Relaxed structures from a DFT study of interstitial H near the interface of amorphous Al2O3 on amorphous In3GaZn2O8

They can include metastable forms and reference structures, such as a clean host or a free molecule. Learned potentials proposed many of the starting structures, and made any amorphous part.

A periodic cell (Al52Ga10HIn30O158Zn20, net moment 1 μB), relaxed in r2SCAN:
271
Lattice="11 0 0 0 11 0 0 0 26.1985" pbc="T T T"
O 7.537 9.479 0.238
O 0.342 10.076 0.19
In 8.235 3.519 0.404
In 2.554 3.757 0.636
O 5.544 7.164 0.618
Zn 6.939 0.246 0.808
Zn 3.596 0.354 0.768
O 9.226 5.19 0.993
Ga 5.731 5.274 1.043
O 5.972 3.191 1.15
In 3.466 7.461 1.088
O 1.315 7.735 1.145
In 9.393 9.114 1.086
O 3.855 5.225 1.41
In 0.095 6.025 1.421
Zn 0.052 2.43 1.616
O 9.183 2.248 1.713
O 3.276 9.684 1.72
O 3.298 2.052 1.9
Zn 1.339 9.723 1.942
O 1.035 3.994 2.261
O 5.859 0.123 2.424
O 9.445 7.494 2.41
O 0.868 0.798 2.554
O 8.861 10.535 2.566
Zn 8.463 5.731 2.705
In 5.331 2.13 2.806
O 6.529 5.631 2.75
O 3.949 7.276 3.147
Zn 4.143 5.21 3.411
Ga 10.333 0.104 3.512
Ga 2.348 1.542 3.453
Zn 8.885 2.745 3.538
In 4.308 9.474 3.542
O 0.58 6.522 3.612
O 0.246 9.445 3.613
O 7.171 1.986 3.935
O 9.454 4.525 4.012
Ga 10.202 7.742 4.118
In 7.282 10.714 4.143
O 4.716 3.546 4.222
O 6.172 8.938 4.201
O 3.595 0.406 4.254
In 0.66 4.45 4.321
Zn 2.329 7.138 4.277
O 10.057 1.518 4.611
In 6.432 6.901 4.566
O 2.664 5.307 4.817
O 1.79 2.589 4.862
O 8.554 7.143 5.021
O 2.984 8.737 5.194
Zn 1.205 9.487 5.339
In 6.359 2.89 5.639
O 8.871 10.173 5.562
O 6.869 5.002 5.686
O 10.871 8.109 5.894
Zn 4.345 0.518 6.033
O 6.391 0.514 5.996
In 3.206 3.874 6.13
In 8.976 5.032 6.059
O 0.118 4.836 6.331
O 5.193 6.956 6.277
In 9.16 1.048 6.476
Zn 1.219 1.57 6.473
O 4.565 2.379 6.63
O 8.19 2.979 6.768
In 8.893 8.437 6.849
O 1.296 10.65 6.818
Zn 0.416 6.58 7.064
In 3.905 8.288 7.101
Zn 5.893 5.501 7.318
O 10.683 1.825 7.557
O 4.328 10.343 7.623
O 2.156 2.853 7.683
O 9.388 6.469 7.657
O 1.81 7.792 7.855
O 7.185 8.797 8.012
In 6.449 10.809 8.025
O 4.213 4.721 8.088
Ga 0.937 9.498 8.175
O 8.37 0.595 8.419
In 4.016 2.595 8.707
O 10.191 9.198 8.791
O 5.964 1.753 8.95
In 7.827 2.809 8.867
O 6.879 4.862 8.935
In 0.418 3.045 8.997
O 4.379 8.06 9.224
Zn 8.688 5.649 9.258
O 9.542 3.915 9.696
Zn 2.35 7.553 9.784
O 1.799 9.743 9.802
In 3.919 10.159 9.819
In 6.577 8.175 9.907
In 4.901 5.249 10.032
O 3.261 1.166 10.061
In 9.295 0.114 10.212
Ga 10.2 8.084 10.332
O 6.033 10.209 10.287
O 1.864 3.671 10.354
O 8.546 7.223 10.45
O 10.834 1.474 10.47
O 0.597 6.94 10.569
Zn 1.457 0.479 10.673
O 4.693 3.323 10.803
Zn 6.046 1.795 10.949
O 8.02 1.771 10.896
O 3.26 6.318 11.028
O 6.049 6.534 11.221
Ga 3.035 2.683 11.552
O 9.931 9.518 11.565
In 1.508 5.284 11.657
In 9.439 3.035 11.791
O 3.66 9.49 11.944
Zn 7.899 6.366 12.167
In 4.488 7.481 12.34
O 2.094 1.261 12.363
Zn 5.5 10.372 12.411
O 5.306 1.235 12.64
O 10.88 4.353 12.558
O 7.959 4.47 12.562
O 2.869 4.065 12.813
O 6.189 8.655 12.765
H 5.466 3.826 13.018
O 10.002 1.505 13.317
Ga 9.928 8.873 13.319
Ga 0.82 1.381 13.637
O 8.633 7.552 13.558
In 2.418 9.43 13.616
O 0.608 8.197 13.744
O 5.594 3.759 13.98
O 3.34 7.525 14.011
Ga 5.985 1.717 14.26
Al 0.058 4.236 14.291
Al 7.657 4.167 14.267
Zn 3.613 4.388 14.464
O 7.668 2.419 14.598
In 7.121 8.706 14.591
O 1.212 10.85 14.569
O 6.422 10.735 14.714
O 0.908 2.792 14.793
O 1.214 5.444 14.785
O 9.383 9.898 14.813
O 9.442 4.537 14.975
Al 0.776 7.103 15.128
In 9.143 1.061 15.242
O 7.208 5.59 15.329
O 3.115 9.453 15.675
O 3.987 5.788 15.842
Al 8.903 5.978 15.931
O 10.171 7.25 15.915
Al 3.647 7.689 15.855
O 5.609 7.702 15.893
O 5.225 1.623 16.003
O 2.94 3.548 16.279
Al 9.726 8.965 16.341
Al 1.814 10.502 16.263
Al 6.155 0.137 16.418
Al 5.705 5.869 16.357
O 1.942 7.126 16.423
Al 1.174 2.615 16.582
Al 2.182 5.264 16.552
O 8.025 8.486 16.611
O 10.334 2.041 16.739
O 7.865 0.38 16.868
O 2.041 1.121 16.874
O 0.262 9.719 16.939
Al 4.456 2.903 16.996
O 0.528 4.282 17.099
O 5.671 4.201 17.186
Al 9.73 3.575 17.443
O 5.472 9.856 17.387
O 8.833 5.155 17.499
Al 6.477 8.268 17.482
O 7.98 2.894 17.855
O 6.582 6.416 17.931
O 3.934 7.764 17.878
Al 7.206 4.476 18.088
O 2.567 10.241 18.212
O 2.474 5.316 18.341
Al 7.9 1.249 18.4
Al 4.076 9.419 18.363
O 4.141 2.06 18.487
Al 2.493 1.118 18.729
Al 0.809 9.623 18.678
O 1.378 2.573 18.768
Al 2.678 6.969 18.852
Al 1.073 4.394 19.045
O 6.415 0.625 19.151
O 10.133 3.494 19.226
O 1.302 8.009 19.171
O 6.778 8.56 19.236
O 10.118 9.11 19.27
O 9.299 0.902 19.418
O 10.992 5.763 19.445
O 0.771 0.223 19.555
Al 10.85 1.867 19.557
Al 7.17 6.827 19.677
O 7.446 4.778 19.849
Al 10.631 7.45 19.904
Al 5.027 1.575 19.983
Al 9.386 5.058 19.964
O 8.881 6.833 20.02
O 4.493 9.397 20.144
Al 6.337 10.01 20.297
Al 9.444 10.356 20.28
O 3.301 0.898 20.419
O 3.392 6.794 20.48
O 1.817 4.314 20.855
O 5.889 6.423 20.86
O 5.881 2.862 20.964
O 7.929 10.225 21.072
O 0.42 1.921 21.279
Al 6.089 4.669 21.31
Al 4.772 7.787 21.263
O 5.53 0.397 21.385
Al 0.927 0.207 21.479
O 2.04 9.832 21.545
Al 3.754 10.499 21.494
O 9.783 4.668 21.643
Al 2.903 5.522 21.587
O 0.088 7.455 21.625
O 10.382 10.421 21.747
O 6.115 8.812 21.956
Al 1.354 3.124 22.075
O 4.321 4.607 22.18
Al 6.467 1.703 22.305
Al 1.653 8.166 22.376
Al 0.063 5.778 22.526
O 3.583 8.265 22.565
O 8.133 2.294 22.681
Al 7.503 9.584 22.661
O 7.139 4.868 22.819
O 1.846 6.314 22.76
O 2.742 2.441 22.995
Al 8.765 4.087 22.968
O 0.608 4.066 23.317
O 3.942 10.922 23.299
O 0.998 0.436 23.432
Al 10.401 9.997 23.439
Al 4.111 3.443 23.508
O 8.927 8.905 23.474
O 6.983 0.093 23.564
O 5.552 2.419 23.681
O 9.796 5.899 23.794
Al 2.628 0.894 23.883
O 0.701 8.81 23.853
O 4.946 6.416 24.092
Al 6.504 5.762 24.235
Al 4.096 7.894 24.197
Al 8.515 1.513 24.259
Al 9.199 7.386 24.43
Al 5.372 10.795 24.353
O 9.801 0.328 24.562
O 9.303 3.362 24.587
O 7.501 7.116 24.838
O 5.341 9.087 24.805
Al 0.032 3.87 24.953
O 3.977 3.405 25.291
O 2.772 8.045 25.331
Al 0.505 0.619 25.354
O 2.324 0.656 25.559
Al 5.653 2.595 25.588
O 6.56 4.599 25.569
Al 0.979 8.413 25.618
O 7.431 1.787 25.651
O 5.157 0.77 25.821
O 0.412 2.345 25.847
O 10.218 7.787 25.803
Al 6.507 8.217 25.828
O 0.995 4.965 25.954

A periodic cell (Al52Ga10HIn30O158Zn20, charge -1), relaxed in r2SCAN:
271
Lattice="11 0 0 0 11 0 0 0 26.1985" pbc="T T T"
O 7.541 9.488 0.219
O 0.331 10.071 0.193
In 8.224 3.54 0.397
In 2.544 3.754 0.641
O 5.533 7.172 0.608
Zn 6.98 0.256 0.835
Zn 3.599 0.351 0.772
O 9.199 5.205 1.012
Ga 5.716 5.28 1.048
O 5.958 3.2 1.141
In 3.459 7.469 1.102
O 1.306 7.734 1.147
In 9.394 9.121 1.064
O 3.836 5.235 1.405
In 0.072 6.03 1.421
Zn 0.037 2.418 1.629
O 9.167 2.257 1.697
O 3.255 9.685 1.728
O 3.265 2.051 1.895
Zn 1.32 9.733 1.96
O 1.02 3.984 2.267
O 5.839 0.13 2.406
O 9.418 7.507 2.382
O 8.823 10.553 2.526
O 0.847 0.793 2.565
Zn 8.426 5.75 2.729
In 5.306 2.132 2.792
O 6.495 5.651 2.754
O 3.912 7.276 3.166
Zn 4.098 5.201 3.418
Ga 10.283 0.095 3.512
Ga 2.317 1.569 3.471
Zn 8.848 2.749 3.525
O 0.531 6.512 3.598
O 0.203 9.443 3.606
In 4.249 9.484 3.571
O 7.138 1.998 3.92
O 9.412 4.524 4.013
Ga 10.147 7.737 4.098
In 7.232 10.731 4.147
O 3.575 0.428 4.242
O 4.699 3.548 4.184
O 6.117 8.95 4.204
In 0.623 4.437 4.328
Zn 2.27 7.135 4.274
O 10.032 1.532 4.583
In 6.351 6.907 4.591
O 2.623 5.305 4.815
O 1.76 2.595 4.893
O 8.483 7.136 4.971
O 2.86 8.764 5.171
Zn 1.082 9.5 5.393
O 8.854 10.19 5.503
In 6.306 2.91 5.627
O 6.805 5.031 5.715
O 10.769 8.097 5.869
O 6.347 0.536 5.978
Zn 4.307 0.576 6.033
In 8.921 4.999 6.07
In 3.138 3.967 6.24
O 0.074 4.866 6.309
O 5.073 6.968 6.274
In 9.169 1.053 6.461
Zn 1.186 1.601 6.536
O 4.512 2.436 6.613
O 8.141 2.964 6.718
In 8.815 8.424 6.806
O 1.057 10.665 6.873
Zn 0.314 6.589 7.085
In 3.776 8.335 7.074
Zn 5.833 5.537 7.36
O 10.611 2.004 7.521
O 9.299 6.448 7.65
O 4.249 10.38 7.564
O 2.125 2.858 7.737
O 1.648 7.801 7.857
O 7.101 8.778 7.893
In 6.389 10.784 8.012
O 4.172 4.755 8.094
Ga 0.841 9.497 8.265
O 8.356 0.547 8.36
In 4.027 2.639 8.72
In 7.834 2.738 8.842
O 5.952 1.723 8.917
O 6.876 4.743 8.921
O 10.088 9.15 8.869
In 0.399 3.047 9.092
O 4.072 8.164 9.153
Zn 8.643 5.589 9.277
O 9.486 3.849 9.709
In 6.351 8.012 9.728
Zn 2.275 7.492 9.801
O 1.716 9.775 9.861
In 3.866 10.182 9.859
O 3.234 1.182 10.026
In 5.037 5.313 10.12
In 9.259 0.004 10.153
O 5.996 10.127 10.16
O 10.779 1.39 10.424
O 1.848 3.748 10.399
Ga 10.118 7.992 10.409
O 8.514 7.066 10.538
Zn 1.445 0.514 10.704
O 4.687 3.32 10.725
O 0.572 6.917 10.662
O 7.981 1.639 10.874
Zn 5.989 1.731 10.918
O 3.267 6.313 11.053
Ga 3.038 2.758 11.535
O 9.836 9.479 11.57
In 9.379 2.855 11.816
In 1.484 5.302 11.873
O 3.748 9.509 11.996
O 5.905 5.74 12.187
O 2.134 1.308 12.343
Zn 7.94 6.277 12.261
In 4.499 7.409 12.354
O 10.947 3.939 12.486
Zn 5.617 10.271 12.546
O 5.393 1.161 12.649
O 6.28 8.463 12.614
O 8.188 4.404 12.748
H 5.797 4.926 12.732
O 2.951 4.058 12.862
O 10.072 1.362 13.349
Ga 9.949 8.923 13.334
Ga 0.891 1.445 13.64
O 8.745 7.508 13.595
In 2.502 9.473 13.644
O 0.657 8.375 13.772
O 3.376 7.531 14.035
O 0.923 5.644 14.062
Ga 5.958 1.927 14.191
O 5.742 3.798 14.175
Al 10.992 4.191 14.212
Al 7.612 4.093 14.374
Zn 3.874 4.363 14.415
In 7.128 8.486 14.543
O 7.735 2.316 14.597
O 6.385 10.434 14.634
O 1.36 10.939 14.595
O 0.975 2.859 14.804
O 9.434 9.881 14.859
Al 0.805 7.082 14.976
In 9.226 1.009 15.259
O 9.536 4.404 15.261
O 7.321 5.597 15.403
O 3.112 9.378 15.749
O 5.273 1.521 15.931
O 4.077 5.734 15.881
O 10.276 7.221 15.915
Al 3.663 7.62 15.853
O 5.649 7.643 15.922
Al 8.981 5.999 16.028
Al 6.189 0.015 16.267
O 3.056 3.497 16.297
O 1.965 6.876 16.261
Al 9.795 8.916 16.334
Al 1.857 10.504 16.276
Al 5.785 5.818 16.39
Al 1.269 2.616 16.564
O 8.116 8.346 16.622
Al 2.417 5.174 16.697
O 7.866 0.325 16.816
O 10.442 2.02 16.756
O 2.114 1.114 16.894
O 0.314 9.71 16.945
Al 4.573 2.815 16.962
O 0.699 4.318 17.048
O 5.744 4.146 17.223
Al 9.797 3.613 17.289
O 5.532 9.814 17.38
Al 6.556 8.239 17.48
O 8.903 5.194 17.623
O 8.056 2.881 17.776
O 3.891 7.732 17.868
O 6.601 6.387 17.972
Al 7.271 4.437 18.118
O 2.614 10.239 18.247
Al 7.925 1.229 18.328
Al 4.113 9.391 18.329
O 4.222 2.009 18.467
O 2.581 5.293 18.456
Al 2.557 1.116 18.725
Al 0.851 9.622 18.678
O 1.456 2.577 18.776
Al 2.714 6.962 18.937
O 10.216 3.508 19.132
Al 1.106 4.38 19.053
O 6.477 0.618 19.165
O 1.332 8.002 19.164
O 6.828 8.546 19.239
O 10.153 9.107 19.269
O 9.323 0.898 19.367
O 0.054 5.773 19.439
O 0.793 0.224 19.538
Al 10.882 1.867 19.483
Al 7.203 6.813 19.69
O 7.479 4.739 19.873
Al 9.434 5.046 19.891
Al 10.656 7.45 19.899
Al 5.078 1.554 19.98
O 8.916 6.818 20.02
O 4.534 9.378 20.133
Al 6.375 10.009 20.274
Al 9.466 10.368 20.256
O 3.337 0.902 20.424
O 3.418 6.805 20.549
O 1.822 4.327 20.89
O 5.918 6.411 20.868
O 5.898 2.849 20.974
O 7.96 10.224 21.067
O 0.425 1.925 21.241
Al 6.122 4.654 21.31
Al 4.813 7.786 21.295
Al 0.943 0.216 21.441
O 5.56 0.379 21.385
O 2.056 9.839 21.534
Al 3.78 10.49 21.483
O 9.818 4.653 21.596
Al 2.922 5.513 21.63
O 0.123 7.456 21.618
O 10.401 10.428 21.728
O 6.153 8.799 21.973
Al 1.344 3.114 22.074
O 4.341 4.592 22.197
Al 6.49 1.693 22.309
Al 1.675 8.174 22.38
Al 0.08 5.773 22.497
O 3.602 8.299 22.577
O 8.151 2.304 22.685
Al 7.531 9.596 22.657
O 7.159 4.868 22.823
O 1.86 6.318 22.79
O 2.734 2.432 22.998
Al 8.803 4.117 22.953
O 0.602 4.058 23.322
O 3.959 10.929 23.293
O 0.993 0.438 23.421
Al 10.43 10.021 23.424
Al 4.115 3.417 23.506
O 8.956 8.921 23.468
O 6.998 0.099 23.564
O 5.56 2.403 23.684
O 9.776 5.9 23.739
Al 2.627 0.875 23.872
O 0.72 8.823 23.853
O 4.962 6.441 24.065
Al 6.512 5.77 24.226
Al 4.103 7.911 24.207
Al 8.528 1.533 24.264
Al 9.207 7.391 24.406
Al 5.385 10.807 24.355
O 9.81 0.34 24.563
O 9.313 3.373 24.592
O 7.51 7.127 24.83
O 5.341 9.102 24.815
Al 0.043 3.852 24.958
O 3.972 3.4 25.288
O 2.776 8.043 25.34
Al 0.51 0.613 25.359
O 2.326 0.623 25.549
Al 5.649 2.586 25.59
O 6.554 4.62 25.57
Al 0.982 8.41 25.618
O 7.434 1.796 25.651
O 5.157 0.774 25.825
O 10.227 7.773 25.784
Al 6.509 8.222 25.824
O 0.433 2.337 25.857
O 0.98 4.962 25.961

A periodic cell (Al52Ga10HIn30O158Zn20, charge -1), relaxed in r2SCAN:
271
Lattice="11 0 0 0 11 0 0 0 26.1985" pbc="T T T"
O 7.547 9.482 0.226
O 0.341 10.065 0.188
In 8.208 3.535 0.42
O 5.519 7.16 0.595
In 2.545 3.729 0.656
Zn 3.619 0.328 0.783
Zn 6.999 0.261 0.831
O 9.222 5.196 0.981
Ga 5.713 5.271 1.042
O 5.963 3.188 1.142
In 3.445 7.451 1.102
O 1.297 7.726 1.148
In 9.399 9.104 1.083
O 3.839 5.215 1.404
In 0.096 6.003 1.445
Zn 0.03 2.389 1.646
O 9.158 2.241 1.695
O 3.267 9.659 1.723
O 3.28 2.028 1.902
Zn 1.331 9.725 1.959
O 1.019 3.958 2.27
O 5.849 0.122 2.391
O 9.438 7.486 2.398
O 8.845 10.542 2.532
O 0.845 0.76 2.564
O 6.522 5.624 2.728
Zn 8.454 5.731 2.705
In 5.314 2.119 2.796
O 3.921 7.25 3.156
Zn 4.117 5.196 3.414
Ga 2.325 1.516 3.459
Zn 8.86 2.742 3.524
Ga 10.293 0.062 3.551
O 0.559 6.487 3.608
O 0.228 9.416 3.619
In 4.273 9.438 3.567
O 7.154 1.975 3.92
O 9.435 4.518 4.006
Ga 10.192 7.716 4.11
In 7.25 10.698 4.118
O 3.567 0.371 4.246
O 4.698 3.533 4.206
O 6.162 8.909 4.153
In 0.633 4.409 4.337
Zn 2.299 7.11 4.299
O 10.061 1.54 4.578
In 6.405 6.88 4.567
O 2.63 5.277 4.807
O 1.782 2.56 4.876
O 8.538 7.125 4.999
O 2.944 8.71 5.205
Zn 1.171 9.47 5.365
O 8.903 10.181 5.48
In 6.327 2.875 5.621
O 6.841 4.991 5.672
O 10.855 8.072 5.892
Zn 4.304 0.481 6.033
O 6.345 0.473 5.952
In 3.187 3.87 6.144
In 8.947 5.009 6.064
O 0.091 4.805 6.347
O 5.154 6.939 6.274
In 9.16 1.059 6.434
Zn 1.225 1.538 6.494
O 4.537 2.346 6.608
O 8.159 2.963 6.734
In 8.883 8.421 6.798
O 1.277 10.618 6.858
Zn 0.372 6.55 7.095
In 3.856 8.255 7.12
Zn 5.881 5.494 7.32
O 10.671 1.828 7.538
O 4.292 10.307 7.631
O 2.141 2.839 7.698
O 9.352 6.45 7.665
O 1.761 7.753 7.894
O 7.157 8.772 7.907
O 4.174 4.696 8.037
In 6.412 10.774 7.978
Ga 0.938 9.475 8.228
O 8.331 0.574 8.332
In 4.005 2.541 8.685
In 7.778 2.778 8.835
O 10.171 9.194 8.826
O 5.936 1.694 8.934
O 6.84 4.819 8.924
In 0.403 3.082 8.965
O 4.341 8.014 9.235
Zn 8.651 5.602 9.274
O 9.49 3.844 9.654
Zn 2.261 7.509 9.832
In 6.521 8.117 9.779
O 1.809 9.678 9.866
In 3.943 10.129 9.876
O 3.232 1.121 10.031
In 4.756 5.242 9.992
In 9.244 10.981 10.084
O 6.07 10.153 10.262
O 10.791 1.369 10.385
O 1.776 3.716 10.41
O 8.486 7.224 10.411
Ga 10.155 8.05 10.363
O 0.523 6.898 10.643
Zn 1.45 0.457 10.663
O 4.643 3.288 10.733
Zn 5.971 1.67 10.921
O 7.969 1.677 10.86
O 3.174 6.304 11.079
O 5.982 6.482 11.136
Ga 2.996 2.734 11.531
O 9.878 9.502 11.565
In 9.558 2.689 11.665
In 1.407 5.299 11.846
O 3.791 9.522 12.027
H 6.949 4.466 12.145
Zn 7.748 6.736 12.197
O 2.086 1.285 12.326
In 4.484 7.464 12.299
O 10.703 4.124 12.44
O 7.769 4.702 12.603
Zn 5.651 10.292 12.635
O 5.362 1.188 12.673
O 6.316 8.455 12.757
O 2.861 4.04 12.858
O 10.075 1.336 13.321
Ga 9.968 8.985 13.341
O 8.762 7.574 13.625
Ga 0.888 1.416 13.661
In 2.515 9.481 13.667
O 0.665 8.401 13.789
O 3.422 7.536 14.03
O 0.919 5.653 14.067
Ga 5.914 2.006 14.194
O 5.691 3.866 14.207
Al 10.92 4.242 14.158
Zn 3.856 4.482 14.338
Al 7.532 4.218 14.354
O 7.719 2.423 14.481
O 1.373 10.947 14.626
O 0.889 2.895 14.747
In 7.158 8.556 14.655
O 6.372 10.493 14.662
O 9.429 9.93 14.877
O 9.374 4.552 14.959
Al 0.768 7.094 14.977
In 9.147 1.071 15.223
O 7.246 5.704 15.394
O 3.102 9.393 15.762
O 5.242 1.58 15.932
O 4.048 5.759 15.896
O 10.237 7.252 15.917
Al 3.651 7.641 15.866
Al 8.951 6.012 15.95
O 5.62 7.692 15.98
Al 6.141 0.072 16.293
O 2.99 3.525 16.294
O 1.937 6.901 16.253
Al 1.851 10.522 16.316
Al 5.749 5.866 16.421
Al 9.79 8.956 16.355
Al 1.213 2.657 16.507
O 10.372 2.079 16.703
Al 2.372 5.198 16.694
O 8.097 8.446 16.672
O 7.822 0.402 16.806
O 2.038 1.158 16.912
Al 4.526 2.871 16.961
O 0.627 4.326 17.049
O 0.303 9.73 16.973
O 5.72 4.185 17.235
Al 9.765 3.585 17.432
O 5.503 9.859 17.406
O 8.877 5.164 17.514
Al 6.532 8.28 17.518
O 8.025 2.895 17.848
O 3.863 7.755 17.889
O 6.607 6.411 17.992
Al 7.252 4.472 18.122
O 2.59 10.275 18.239
Al 4.085 9.417 18.35
Al 7.9 1.237 18.358
O 4.194 2.046 18.466
O 2.539 5.313 18.454
Al 2.527 1.159 18.739
Al 0.834 9.643 18.709
O 1.415 2.602 18.839
Al 2.698 6.975 18.957
Al 1.094 4.397 19.096
O 6.453 0.625 19.176
O 10.177 3.512 19.209
O 1.318 8.017 19.179
O 6.807 8.565 19.267
O 10.141 9.118 19.294
O 9.315 0.904 19.378
O 0.016 5.778 19.444
O 0.778 0.238 19.581
Al 10.871 1.875 19.564
Al 7.192 6.832 19.714
O 7.489 4.77 19.879
Al 10.647 7.461 19.92
Al 5.06 1.575 19.982
Al 9.415 5.064 19.974
O 8.905 6.837 20.05
O 4.508 9.392 20.145
Al 6.351 10.024 20.303
Al 9.456 10.378 20.282
O 3.329 0.92 20.421
O 3.405 6.806 20.562
O 1.802 4.349 20.918
O 5.902 6.418 20.878
O 5.902 2.862 20.971
O 7.945 10.243 21.081
O 0.405 1.933 21.3
Al 6.108 4.662 21.328
Al 4.798 7.795 21.309
O 5.542 0.396 21.39
Al 0.929 0.221 21.499
O 2.046 9.846 21.542
Al 3.764 10.51 21.492
O 9.824 4.657 21.643
O 0.127 7.448 21.633
Al 2.916 5.526 21.66
O 10.385 10.431 21.757
O 6.14 8.814 21.968
Al 1.339 3.128 22.108
O 4.333 4.59 22.198
Al 6.49 1.697 22.318
Al 1.672 8.184 22.4
Al 0.086 5.78 22.546
O 3.593 8.308 22.587
O 8.15 2.313 22.693
Al 7.518 9.601 22.669
O 7.154 4.879 22.828
O 1.862 6.331 22.823
O 2.736 2.439 23.005
Al 8.794 4.128 22.989
O 3.952 10.935 23.298
O 1.005 0.442 23.437
O 0.611 4.075 23.356
Al 4.116 3.423 23.517
O 8.936 8.911 23.475
Al 10.405 10.006 23.451
O 6.984 0.1 23.56
O 5.56 2.413 23.682
O 9.762 5.901 23.764
Al 2.635 0.89 23.897
O 0.71 8.825 23.858
O 4.949 6.438 24.041
Al 6.497 5.772 24.235
Al 4.096 7.909 24.217
Al 8.546 1.553 24.275
Al 9.187 7.389 24.428
Al 5.38 10.803 24.358
O 9.81 0.34 24.568
O 9.316 3.369 24.603
O 7.492 7.126 24.84
O 5.34 9.098 24.815
Al 0.042 3.852 24.991
O 3.971 3.393 25.293
O 2.766 8.04 25.338
Al 0.517 0.608 25.373
O 2.333 0.633 25.569
O 7.435 1.794 25.646
Al 5.649 2.582 25.591
O 6.543 4.609 25.562
Al 0.975 8.407 25.626
O 5.155 0.774 25.818
O 10.217 7.783 25.785
Al 6.502 8.226 25.84
O 0.426 2.329 25.868
O 0.998 4.958 25.973
